Relaxed structures: P-3m1 Li2CeP2(0001) on F-43m InP(111)B

4 cells of Li2CeP2(0001) on 4 of InP(111)B, with [2-1-10] along [10-1]; the film is strained by +0.5% and +0.5% in the plane and −0.2% along its normal. The learned potential PET-MAD placed the film on the substrate, for up to three pairs of terminations. DFT then relaxed up to 6 Å on each side of the interface, with the rest of the substrate held and the rest of the film rigid, and the same atoms of each slab alone.

The interface (16 Ce, 28 In, 32 Li and 60 P atoms), relaxed in r2SCAN+rVV10:
136
Lattice="8.3241 0 0 -4.162 7.2089 0 0 0 61.44" pbc="T T F"
In 4.173 2.575 6.819
In -2.222 5.916 6.818
In 2.248 5.921 6.817
P 0.015 0.289 6.935
P -1.818 3.456 6.934
P 1.844 3.461 6.931
P 0.013 7.205 7.003
In 0.009 0.018 9.523
In -2.058 3.595 9.523
In 2.071 3.595 9.52
In 0.01 7.208 9.613
P 2.083 1.206 10.411
P 6.259 1.204 10.411
P 0.007 4.796 10.411
P 4.169 4.805 10.392
In 2.081 1.202 12.951
In 6.243 1.202 12.951
In 0 4.806 12.951
In 4.162 4.806 12.951
P 0 2.403 13.801
P 4.162 2.403 13.801
P -2.081 6.007 13.801
P 2.081 6.007 13.801
In 0 2.403 16.349
In 4.162 2.403 16.349
In -2.081 6.007 16.349
In 2.081 6.007 16.349
P 0 0 17.199
P 4.162 0 17.199
P -2.081 3.604 17.199
P 2.081 3.604 17.199
In 0 0 19.748
In 4.162 0 19.748
In -2.081 3.604 19.748
In 2.081 3.604 19.748
P 2.081 1.202 20.597
P 6.243 1.202 20.597
P 0 4.806 20.597
P 4.162 4.806 20.597
In 2.081 1.202 23.146
In 6.243 1.202 23.146
In 0 4.806 23.146
In 4.162 4.806 23.146
P -2.077 6.007 23.946
P 0.007 2.404 24.024
P 4.161 2.405 23.988
P 2.085 6.001 23.989
In 4.267 2.328 26.538
In -2.006 6.055 26.478
In 2.068 6.139 26.541
In -0.04 2.384 26.595
P 2.141 3.636 27.353
P 4.165 0.002 27.486
P -2.072 3.658 27.462
P -4.109 7.193 27.463
Li 4.368 4.929 28.478
Li -0.012 0.108 29.911
Li -1.983 3.513 29.908
In 2.001 3.534 29.861
Li -0.061 7.153 29.887
P -0.009 2.381 31.019
P 4.129 2.385 30.97
P -2.13 5.961 31.044
P 2.067 5.957 30.969
Ce 2.064 1.149 32.54
Ce 6.21 1.163 32.52
Ce -0.039 4.79 32.539
Ce 4.149 4.779 32.528
P 2.052 3.57 34.048
P 6.218 3.55 34.048
P 4.119 7.189 34.047
P -0.009 7.188 34.056
Li -0.028 2.371 35.028
Li 4.135 2.371 35.028
Li -2.109 5.975 35.028
Li 2.054 5.975 35.028
Li 2.053 3.572 36.628
Li 6.215 3.572 36.628
Li -0.028 7.177 36.628
Li 4.135 7.177 36.628
P -0.027 2.371 37.608
P 4.135 2.371 37.608
P -2.108 5.975 37.608
P 2.054 5.975 37.608
Ce 2.053 1.169 39.136
Ce 6.216 1.169 39.136
Ce -0.027 4.774 39.136
Ce 4.135 4.774 39.136
P 2.054 3.572 40.665
P 6.216 3.572 40.665
P -0.028 7.177 40.665
P 4.135 7.177 40.665
Li -0.028 2.371 41.644
Li 4.135 2.371 41.644
Li -2.109 5.975 41.644
Li 2.054 5.975 41.644
Li 2.053 3.572 43.244
Li 6.215 3.572 43.244
Li -0.028 7.177 43.244
Li 4.135 7.177 43.244
P -0.027 2.371 44.224
P 4.135 2.371 44.224
P -2.108 5.975 44.224
P 2.054 5.975 44.224
Ce 2.053 1.169 45.752
Ce 6.216 1.169 45.752
Ce -0.027 4.774 45.752
Ce 4.135 4.774 45.752
P 2.054 3.572 47.281
P 6.216 3.572 47.281
P -0.028 7.177 47.281
P 4.135 7.177 47.281
Li -0.028 2.371 48.261
Li 4.135 2.371 48.261
Li -2.109 5.975 48.261
Li 2.054 5.975 48.261
Li 2.053 3.572 49.861
Li 6.215 3.572 49.861
Li -0.028 7.177 49.861
Li 4.135 7.177 49.861
P -0.024 2.373 50.814
P 4.138 2.373 50.814
P -2.105 5.977 50.814
P 2.057 5.977 50.814
Ce 2.061 1.175 52.33
Ce 6.222 1.175 52.33
Ce -0.021 4.779 52.33
Ce 4.141 4.779 52.33
P 2.058 3.579 53.867
P 6.22 3.579 53.867
P -0.023 7.183 53.867
P 4.139 7.183 53.867
Li -0.023 2.379 54.714
Li 4.14 2.379 54.714
Li -2.103 5.983 54.714
Li 2.059 5.983 54.714

The strained slab of P-3m1 Li2CeP2(0001) alone (16 Ce, 32 Li and 32 P atoms), relaxed in r2SCAN+rVV10:
80
Lattice="8.3241 0 0 -4.162 7.2089 0 0 0 38.4" pbc="T T F"
Li 2.071 3.564 6.932
Li 6.233 3.564 6.932
Li -0.01 7.168 6.932
Li 4.152 7.168 6.932
P -0.008 2.362 7.775
P 4.154 2.362 7.775
P -2.089 5.966 7.775
P 2.073 5.966 7.775
Ce 2.073 1.161 9.311
Ce 6.235 1.161 9.311
Ce -0.008 4.765 9.311
Ce 4.154 4.765 9.311
P 2.073 3.566 10.829
P 6.235 3.566 10.829
P -0.008 7.17 10.829
P 4.154 7.17 10.829
Li -0.007 2.365 11.782
Li 4.155 2.365 11.782
Li -2.088 5.969 11.782
Li 2.074 5.969 11.782
Li 2.074 3.566 13.382
Li 6.236 3.566 13.382
Li -0.007 7.171 13.382
Li 4.155 7.171 13.382
P -0.007 2.365 14.362
P 4.155 2.365 14.362
P -2.088 5.969 14.362
P 2.074 5.969 14.362
Ce 2.074 1.163 15.89
Ce 6.236 1.163 15.89
Ce -0.007 4.768 15.89
Ce 4.155 4.768 15.89
P 2.074 3.566 17.419
P 6.236 3.566 17.419
P -0.007 7.171 17.419
P 4.155 7.171 17.419
Li -0.007 2.365 18.398
Li 4.155 2.365 18.398
Li -2.088 5.969 18.398
Li 2.074 5.969 18.398
Li 2.074 3.566 19.999
Li 6.236 3.566 19.999
Li -0.007 7.171 19.999
Li 4.155 7.171 19.999
P -0.007 2.365 20.978
P 4.155 2.365 20.978
P -2.088 5.969 20.978
P 2.074 5.969 20.978
Ce 2.074 1.163 22.507
Ce 6.236 1.163 22.507
Ce -0.007 4.768 22.507
Ce 4.155 4.768 22.507
P 2.074 3.566 24.035
P 6.236 3.566 24.035
P -0.007 7.171 24.035
P 4.155 7.171 24.035
Li -0.007 2.365 25.015
Li 4.155 2.365 25.015
Li -2.088 5.969 25.015
Li 2.074 5.969 25.015
Li 2.074 3.566 26.615
Li 6.236 3.566 26.615
Li -0.007 7.171 26.615
Li 4.155 7.171 26.615
P -0.004 2.367 27.568
P 4.158 2.367 27.568
P -2.085 5.971 27.568
P 2.077 5.971 27.568
Ce 2.081 1.169 29.084
Ce 6.243 1.169 29.084
Ce 0 4.773 29.084
Ce 4.162 4.773 29.084
P 2.079 3.573 30.621
P 6.241 3.573 30.621
P -0.002 7.177 30.621
P 4.16 7.177 30.621
Li -0.002 2.373 31.468
Li 4.16 2.373 31.468
Li -2.083 5.977 31.468
Li 2.079 5.977 31.468

The interface (16 Ce, 28 In, 32 Li and 60 P atoms), relaxed in r2SCAN+rVV10:
136
Lattice="8.3241 0 0 -4.162 7.2089 0 0 0 64" pbc="T T F"
P -2.079 6.01 7.459
In -2.077 3.839 9.028
In -3.952 7.098 9.034
In -0.203 7.091 9.035
P 6.247 1.202 9.617
In 2.088 3.614 9.918
P 2.087 1.191 10.208
P -0.014 4.817 10.208
P 4.189 4.822 10.209
In 6.242 1.203 12.397
In 2.081 1.203 12.734
In 0.002 4.806 12.733
In 4.161 4.806 12.735
P 0 2.403 13.494
P 4.162 2.403 13.494
P -2.081 6.007 13.494
P 2.081 6.007 13.494
In 0 2.403 16.042
In 4.162 2.403 16.042
In -2.081 6.007 16.042
In 2.081 6.007 16.042
P 0 0 16.892
P 4.162 0 16.892
P -2.081 3.604 16.892
P 2.081 3.604 16.892
In 0 0 19.441
In 4.162 0 19.441
In -2.081 3.604 19.441
In 2.081 3.604 19.441
P 2.081 1.202 20.29
P 6.243 1.202 20.29
P 0 4.806 20.29
P 4.162 4.806 20.29
In 2.081 1.202 22.839
In 6.243 1.202 22.839
In 0 4.806 22.839
In 4.162 4.806 22.839
P 0 2.403 23.689
P 4.162 2.403 23.689
P -2.081 6.007 23.689
P 2.081 6.007 23.689
In 0.005 2.431 26.23
In -2.051 5.984 26.227
In 2.053 5.979 26.23
In 4.151 2.403 26.27
P 4.165 7.2 27.04
P 2.079 3.599 27.139
P 6.246 3.596 27.115
P 0.003 7.201 27.116
In 4.159 7.194 29.562
In 1.649 3.837 29.703
In -1.634 3.89 29.653
In -0.038 6.658 29.652
P 6.181 1.22 30.448
P 2.121 1.191 30.479
P 4.176 4.75 30.478
Li 4.135 2.399 31.697
Li 0 2.511 31.81
Li -2 5.941 31.814
Li 1.97 5.923 31.811
P 2.053 1.175 32.7
P 6.251 1.176 32.675
P 4.153 4.813 32.699
P -0.012 4.792 32.931
Ce -2.069 3.606 34.396
Ce 2.048 3.602 34.384
Ce -0.013 7.166 34.396
Ce 4.152 7.194 34.403
P -0.011 2.372 35.892
P 4.152 2.387 35.877
P -2.104 6 35.894
P 2.084 6 35.892
Li 2.07 1.186 36.885
Li 6.232 1.186 36.885
Li -0.011 4.791 36.885
Li 4.151 4.791 36.885
Li -0.011 2.388 38.485
Li 4.151 2.388 38.485
Li -2.092 5.992 38.485
Li 2.07 5.992 38.485
P 2.07 1.186 39.465
P 6.232 1.186 39.465
P -0.011 4.791 39.465
P 4.151 4.791 39.465
Ce 2.07 3.589 40.993
Ce 6.232 3.589 40.993
Ce -0.011 7.194 40.993
Ce 4.151 7.194 40.993
P -0.011 2.388 42.522
P 4.151 2.388 42.522
P -2.092 5.992 42.522
P 2.07 5.992 42.522
Li 2.07 1.186 43.501
Li 6.232 1.186 43.501
Li -0.011 4.791 43.501
Li 4.151 4.791 43.501
Li -0.011 2.388 45.101
Li 4.151 2.388 45.101
Li -2.092 5.992 45.101
Li 2.07 5.992 45.101
P 2.07 1.186 46.081
P 6.232 1.186 46.081
P -0.011 4.791 46.081
P 4.151 4.791 46.081
Ce 2.07 3.589 47.61
Ce 6.232 3.589 47.61
Ce -0.011 7.194 47.61
Ce 4.151 7.194 47.61
P -0.011 2.388 49.138
P 4.151 2.388 49.138
P -2.092 5.992 49.138
P 2.07 5.992 49.138
Li 2.07 1.186 50.118
Li 6.232 1.186 50.118
Li -0.011 4.791 50.118
Li 4.151 4.791 50.118
Li -0.011 2.388 51.718
Li 4.151 2.388 51.718
Li -2.092 5.992 51.718
Li 2.07 5.992 51.718
P 2.073 1.188 52.671
P 6.235 1.188 52.671
P -0.008 4.793 52.671
P 4.154 4.793 52.671
Ce 2.077 3.595 54.187
Ce 6.239 3.595 54.187
Ce -0.004 7.199 54.187
Ce 4.158 7.199 54.187
P -0.006 2.394 55.724
P 4.156 2.394 55.724
P -2.087 5.999 55.724
P 2.075 5.999 55.724
Li 2.075 1.194 56.571
Li 6.237 1.194 56.571
Li -0.006 4.799 56.571
Li 4.156 4.799 56.571
